Relaxed crystal structures

NaTl2YCl6 (R-3), relaxed in r2SCAN+rVV10:
{"group": "R-3", "cell": {"a": 7.478, "c": 17.432}, "sites": [["Na", "3a", 0, 0, 0], ["Tl", "6c", 0, 0, 0.2518], ["Y", "3b", 0, 0, 0.5], ["Cl", "18f", 0.0117, 0.4298, 0.2517]]}

NaTl2GaF6 (Fm-3m), relaxed in r2SCAN+rVV10:
{"group": "Fm-3m", "cell": {"a": 8.339}, "sites": [["Na", "4a", 0, 0, 0], ["Tl", "8c", 0.25, 0.25, 0.25], ["Ga", "4b", 0.5, 0.5, 0.5], ["F", "24e", 0.2721, 0, 0]]}

NaLaZr2O6 (R3), relaxed in r2SCAN+rVV10:
{"group": "R3", "cell": {"a": 5.739, "c": 14.16}, "sites": [["Na", "3a", 0, 0, 0.275], ["La", "3a", 0, 0, 0.7714], ["Zr", "3a", 0, 0, 0.0089], ["Zr", "3a", 0, 0, 0.5108], ["O", "9b", 0.4259, 0.0112, 0.2502], ["O", "9b", 0.5935, 0.0068, 0.7522]]}

NaBiHf2O6 (R3), relaxed in r2SCAN+rVV10:
{"group": "R3", "cell": {"a": 5.682, "c": 14.216}, "sites": [["Na", "3a", 0, 0, 0.28], ["Bi", "3a", 0, 0, 0.792], ["Hf", "3a", 0, 0, 0.014], ["Hf", "3a", 0, 0, 0.5097], ["O", "9b", 0.4314, 0.0234, 0.2445], ["O", "9b", 0.5885, 0.0083, 0.7518]]}

NaLuHf2O6 (R3), relaxed in r2SCAN+rVV10:
{"group": "R3", "cell": {"a": 5.53, "c": 14.312}, "sites": [["Na", "3a", 0, 0, 0.28], ["Lu", "3a", 0, 0, 0.7927], ["Hf", "3a", 0, 0, 0.009], ["Hf", "3a", 0, 0, 0.5071], ["O", "9b", 0.4211, 0.0212, 0.2421], ["O", "9b", 0.6289, 0.0093, 0.7468]]}

NaLuHf2O6 (R3), relaxed in r2SCAN+rVV10:
{"group": "R3", "cell": {"a": 5.48, "c": 14.885}, "sites": [["Na", "3a", 0, 0, 0.362], ["Lu", "3a", 0, 0, 0.6375], ["Hf", "3a", 0, 0, 0.1441], ["Hf", "3a", 0, 0, 0.8456], ["O", "9b", 0.3143, 0.0109, 0.2363], ["O", "9b", 0.6905, 0.9474, 0.7476]]}

NaLuHf2O6 (R3), relaxed in r2SCAN:
{"group": "R3", "cell": {"a": 5.542, "c": 14.379}, "sites": [["Na", "3a", 0, 0, 0.28], ["Lu", "3a", 0, 0, 0.7932], ["Hf", "3a", 0, 0, 0.009], ["Hf", "3a", 0, 0, 0.507], ["O", "9b", 0.4228, 0.021, 0.242], ["O", "9b", 0.6285, 0.0085, 0.7469]]}

NaLu2TaO6 (R3), relaxed in r2SCAN+rVV10:
{"group": "R3", "cell": {"a": 5.505, "c": 14.658}, "sites": [["Na", "3a", 0, 0, 0.28], ["Lu", "3a", 0, 0, 0.7911], ["Lu", "3a", 0, 0, 0.0067], ["Ta", "3a", 0, 0, 0.5005], ["O", "9b", 0.4123, 0.0036, 0.2327], ["O", "9b", 0.6461, 0.0325, 0.7444]]}

NaLuHf2O6 (Pmc21), relaxed in r2SCAN+rVV10:
{"group": "Pmc2_1", "cell": {"a": 8.011, "b": 5.421, "c": 5.602}, "sites": [["Lu", "2a", 0, 0.7358, 0.07], ["Na", "2b", 0.5, 0.7436, 0.9804], ["Hf", "4c", 0.2558, 0.2412, 0.0084], ["O", "2a", 0, 0.8732, 0.4556], ["O", "2b", 0.5, 0.6736, 0.5479], ["O", "4c", 0.1716, 0.4494, 0.2982], ["O", "4c", 0.2743, 0.0883, 0.6719]]}

NaLuHf2O6 (Pmn21), relaxed in r2SCAN+rVV10:
{"group": "Pmn2_1", "cell": {"a": 7.856, "b": 5.72, "c": 5.43}, "sites": [["Na", "2a", 0, 0.2231, 0], ["Lu", "2a", 0, 0.6741, 0.4685], ["Hf", "4b", 0.2495, 0.2375, 0.4909], ["O", "2a", 0, 0.2978, 0.5895], ["O", "2a", 0, 0.7867, 0.8544], ["O", "4b", 0.1839, 0.9308, 0.3183], ["O", "4b", 0.1926, 0.4683, 0.2105]]}

NaLu2TaO6 (P21), relaxed in r2SCAN+rVV10:
{"group": "P2_1", "cell": {"a": 5.419, "b": 5.618, "c": 8.055, "beta": 89.79}, "sites": [["Lu", "2a", 0.7351, 0.07, 0.0004], ["Na", "2a", 0.7448, 0.9769, 0.4991], ["Ta", "2a", 0.2372, 0.0042, 0.2519], ["Lu", "2a", 0.2472, 0.0102, 0.741], ["O", "2a", 0.8769, 0.4513, 0.9968], ["O", "2a", 0.6707, 0.5505, 0.5218], ["O", "2a", 0.4332, 0.2851, 0.1694], ["O", "2a", 0.4623, 0.3107, 0.8314], ["O", "2a", 0.1032, 0.6824, 0.2795], ["O", "2a", 0.0785, 0.6564, 0.7289]]}

NaLu2TaO6 (R3), relaxed in r2SCAN+rVV10:
{"group": "R3", "cell": {"a": 5.586, "c": 14.116}, "sites": [["Na", "3a", 0, 0, 0.28], ["Lu", "3a", 0, 0, 0.7946], ["Ta", "3a", 0, 0, 0.0097], ["Lu", "3a", 0, 0, 0.5112], ["O", "9b", 0.4229, 0.0397, 0.2484], ["O", "9b", 0.6192, 0.9862, 0.7469]]}
